Relaxed structures from a DFT study of CH3C(CH2)N adsorbed on Ni/Si-terminated NiSi(111)

They can include metastable forms and reference structures, such as a clean host or a free molecule. Learned potentials proposed many of the starting structures, and made any amorphous part.

A slab (C3H5NNi42Si48), relaxed in rev-vdW-DF2 with the first 51 atoms held:
99
Lattice="12.2077 0 0 -3.6401 9.4845 0 0 0 25" pbc="T T F"
Si 10.925 0.632 6
Si 5.643 3.794 6
Si 0.36 6.955 6
Ni 10.224 2.833 6.214
Ni 4.942 5.995 6.214
Ni -0.341 9.156 6.214
Si 5.426 0.475 6.349
Si 0.144 3.637 6.349
Si 7.069 6.798 6.349
Si 1.746 1.488 6.425
Si 8.671 4.65 6.425
Si 3.389 7.811 6.425
Ni 3.874 2.291 6.56
Ni -1.409 5.453 6.56
Ni 5.516 8.614 6.56
Si 8.455 1.331 6.774
Si 3.172 4.492 6.774
Si -2.11 7.654 6.774
Ni 6.365 2.25 7.511
Ni 1.083 5.412 7.511
Ni 8.008 8.573 7.511
Ni -0.119 1.743 7.78
Ni 6.806 4.905 7.78
Ni 1.523 8.066 7.78
Si 9.998 2.662 8.517
Si 4.716 5.824 8.517
Si -0.567 8.985 8.517
Ni 2.372 1.702 8.731
Ni 9.297 4.863 8.731
Ni 4.015 8.025 8.731
Si 6.102 0.357 8.942
Si 4.499 2.505 8.866
Si 0.82 3.518 8.942
Si -0.783 5.667 8.866
Si 7.745 6.68 8.942
Si 6.142 8.828 8.866
Ni 8.229 1.16 9.077
Ni 2.947 4.321 9.077
Ni -2.336 7.483 9.077
Si 0.603 0.2 9.291
Si 7.528 3.361 9.291
Si 2.246 6.522 9.291
Ni 10.721 1.119 10.028
Ni 5.438 4.28 10.028
Ni 0.156 7.441 10.028
Ni 4.236 0.612 10.296
Ni -1.046 3.773 10.296
Ni 5.879 6.934 10.296
Si 2.147 1.531 11.033
Si 9.072 4.692 11.033
Si 3.789 7.854 11.033
Ni 6.735 0.556 11.164
Ni 1.434 3.734 11.242
Ni 8.351 6.894 11.268
Si 8.86 1.361 11.399
Si 3.571 4.513 11.405
Si -1.711 7.679 11.416
Si 5.17 2.365 11.484
Si -0.114 5.544 11.46
Si 6.798 8.707 11.47
Ni 0.371 0.007 11.581
Ni 7.299 3.171 11.588
Ni 2.032 6.372 11.634
Si -0.323 2.225 11.79
Si 6.617 5.385 11.766
Si 1.315 8.567 11.837
Ni 9.772 3.145 12.535
Ni 4.493 6.29 12.553
Ni -0.787 9.464 12.573
Ni 3.276 2.612 12.825
Ni 4.899 8.974 12.808
Ni -2.003 5.79 12.857
Si 6.567 0.468 13.494
Si 1.245 3.392 13.63
Ni 5.711 2.585 13.732
Ni 0.426 5.656 13.67
Si 8.139 6.619 13.672
Ni 7.325 8.838 13.709
Si 0.901 0.032 13.938
Ni 6.441 5.028 13.937
Si 9.476 1.253 14.023
Ni -0.523 1.852 13.979
Si 7.874 3.216 13.953
Si 4.237 4.367 14.019
Si 2.599 6.123 14.001
Si -1.078 7.566 14.029
Ni 1.114 8.279 14.086
Si -1.106 4.066 14.242
Si 4.165 0.993 14.276
Si 5.709 7.295 14.255
N 2.602 7.504 15.123
C 3.524 7.938 15.935
C 4.85 7.266 16.026
H 4.74 6.188 16.233
H 7.706 0.453 16.488
H 5.95 0.099 16.617
H 5.495 7.713 16.794
C 3.316 9.171 16.757
H 3.477 8.937 17.822

A slab (C3H5NNi42Si48), relaxed in rev-vdW-DF2 with the first 51 atoms held:
99
Lattice="12.2077 0 0 -3.6401 9.4845 0 0 0 25" pbc="T T F"
Si 10.925 0.632 6
Si 5.643 3.794 6
Si 0.36 6.955 6
Ni 10.224 2.833 6.214
Ni 4.942 5.995 6.214
Ni -0.341 9.156 6.214
Si 5.426 0.475 6.349
Si 0.144 3.637 6.349
Si 7.069 6.798 6.349
Si 1.746 1.488 6.425
Si 8.671 4.65 6.425
Si 3.389 7.811 6.425
Ni 3.874 2.291 6.56
Ni -1.409 5.453 6.56
Ni 5.516 8.614 6.56
Si 8.455 1.331 6.774
Si 3.172 4.492 6.774
Si -2.11 7.654 6.774
Ni 6.365 2.25 7.511
Ni 1.083 5.412 7.511
Ni 8.008 8.573 7.511
Ni -0.119 1.743 7.78
Ni 6.806 4.905 7.78
Ni 1.523 8.066 7.78
Si 9.998 2.662 8.517
Si 4.716 5.824 8.517
Si -0.567 8.985 8.517
Ni 2.372 1.702 8.731
Ni 9.297 4.863 8.731
Ni 4.015 8.025 8.731
Si 6.102 0.357 8.942
Si 4.499 2.505 8.866
Si 0.82 3.518 8.942
Si -0.783 5.667 8.866
Si 7.745 6.68 8.942
Si 6.142 8.828 8.866
Ni 8.229 1.16 9.077
Ni 2.947 4.321 9.077
Ni -2.336 7.483 9.077
Si 0.603 0.2 9.291
Si 7.528 3.361 9.291
Si 2.246 6.522 9.291
Ni 10.721 1.119 10.028
Ni 5.438 4.28 10.028
Ni 0.156 7.441 10.028
Ni 4.236 0.612 10.296
Ni -1.046 3.773 10.296
Ni 5.879 6.934 10.296
Si 2.147 1.531 11.033
Si 9.072 4.692 11.033
Si 3.789 7.854 11.033
Ni 1.439 3.71 11.22
Ni 8.359 6.879 11.216
Ni 6.724 0.58 11.252
Si 8.866 1.349 11.416
Si 3.572 4.516 11.406
Si -1.719 7.66 11.41
Si 5.174 2.385 11.461
Si -0.119 5.52 11.498
Si 6.817 8.689 11.491
Ni 0.395 0.002 11.589
Ni 7.305 3.17 11.585
Ni 2.018 6.335 11.586
Si 1.365 8.554 11.732
Si -0.336 2.229 11.795
Si 6.616 5.393 11.795
Ni 4.491 6.294 12.546
Ni 9.764 3.144 12.553
Ni -0.805 9.438 12.569
Ni 3.282 2.616 12.81
Ni -2.004 5.78 12.888
Ni 4.937 8.945 12.86
Si 1.257 3.434 13.61
Si 8.188 6.61 13.633
Si 6.534 0.261 13.658
Ni 5.719 2.501 13.696
Ni 0.452 5.66 13.74
Ni 7.389 8.862 13.712
Si 7.852 3.222 13.944
Ni 1.202 8.14 13.88
Si 0.932 0.206 13.982
Si 9.48 1.248 14.04
Ni -0.538 1.911 14.004
Si 4.223 4.37 14.01
Ni 6.416 5.022 13.979
Si 2.592 6.313 13.951
Si -0.983 7.493 13.97
Si 4.159 0.932 14.227
Si 5.854 7.242 14.231
Si -1.113 4.097 14.275
N -1.822 8.675 15.229
H 2.474 1.746 15.84
C 3.235 0.974 16.037
C -0.918 9.106 16.113
H 3.92 1.265 16.842
H -0.565 7.096 16.825
H 0.815 8.221 17.041
C -0.282 8.131 17.054
H -0.619 8.372 18.078

A slab (C3H5NNi42Si48), relaxed in rev-vdW-DF2 with the first 51 atoms held:
99
Lattice="12.2077 0 0 -3.6401 9.4845 0 0 0 25" pbc="T T F"
Si 10.925 0.632 6
Si 5.643 3.794 6
Si 0.36 6.955 6
Ni 10.224 2.833 6.214
Ni 4.942 5.995 6.214
Ni -0.341 9.156 6.214
Si 5.426 0.475 6.349
Si 0.144 3.637 6.349
Si 7.069 6.798 6.349
Si 1.746 1.488 6.425
Si 8.671 4.65 6.425
Si 3.389 7.811 6.425
Ni 3.874 2.291 6.56
Ni -1.409 5.453 6.56
Ni 5.516 8.614 6.56
Si 8.455 1.331 6.774
Si 3.172 4.492 6.774
Si -2.11 7.654 6.774
Ni 6.365 2.25 7.511
Ni 1.083 5.412 7.511
Ni 8.008 8.573 7.511
Ni -0.119 1.743 7.78
Ni 6.806 4.905 7.78
Ni 1.523 8.066 7.78
Si 9.998 2.662 8.517
Si 4.716 5.824 8.517
Si -0.567 8.985 8.517
Ni 2.372 1.702 8.731
Ni 9.297 4.863 8.731
Ni 4.015 8.025 8.731
Si 6.102 0.357 8.942
Si 4.499 2.505 8.866
Si 0.82 3.518 8.942
Si -0.783 5.667 8.866
Si 7.745 6.68 8.942
Si 6.142 8.828 8.866
Ni 8.229 1.16 9.077
Ni 2.947 4.321 9.077
Ni -2.336 7.483 9.077
Si 0.603 0.2 9.291
Si 7.528 3.361 9.291
Si 2.246 6.522 9.291
Ni 10.721 1.119 10.028
Ni 5.438 4.28 10.028
Ni 0.156 7.441 10.028
Ni 4.236 0.612 10.296
Ni -1.046 3.773 10.296
Ni 5.879 6.934 10.296
Si 2.147 1.531 11.033
Si 9.072 4.692 11.033
Si 3.789 7.854 11.033
Ni 6.716 0.56 11.212
Ni 1.46 3.71 11.226
Ni 8.323 6.891 11.237
Si 8.847 1.308 11.409
Si 3.597 4.506 11.427
Si -1.741 7.647 11.417
Si 6.823 8.695 11.437
Si 5.177 2.366 11.496
Si -0.078 5.522 11.464
Ni 7.322 3.159 11.614
Ni 2.037 6.323 11.577
Ni -3.244 9.475 11.579
Si -0.303 2.23 11.787
Si 6.631 5.36 11.769
Si 1.339 8.55 11.783
Ni 9.796 3.082 12.467
Ni -0.8 9.461 12.547
Ni 4.503 6.304 12.564
Ni -1.961 5.731 12.763
Ni 4.912 8.944 12.83
Ni 3.294 2.631 12.869
Si 6.533 0.239 13.622
Si 1.253 3.495 13.623
Ni 7.354 9.102 13.576
Ni 5.711 2.49 13.737
Ni 0.443 5.675 13.736
Si 6.247 7.187 13.831
Si 0.996 0.327 13.904
Si 2.588 6.378 13.943
Si -1.029 7.498 13.912
Ni -0.528 1.988 14.001
Ni 6.465 4.943 13.967
Ni 1.134 8.178 13.972
Si 9.481 1.27 14.062
Si 7.86 3.072 14.06
Si 4.236 4.406 14.051
Si 4.18 0.891 14.257
Si -1.213 4.124 14.295
Si 8.742 5.363 14.441
N -2.265 8.329 14.993
C 9.171 7.772 15.915
C 9.226 6.33 16.14
H -1.945 5.98 16.28
H 11.801 0.142 16.422
H 7.252 8.129 16.806
C 8.251 8.589 16.763
H 8.599 6.002 16.979
H 8.652 8.58 17.793
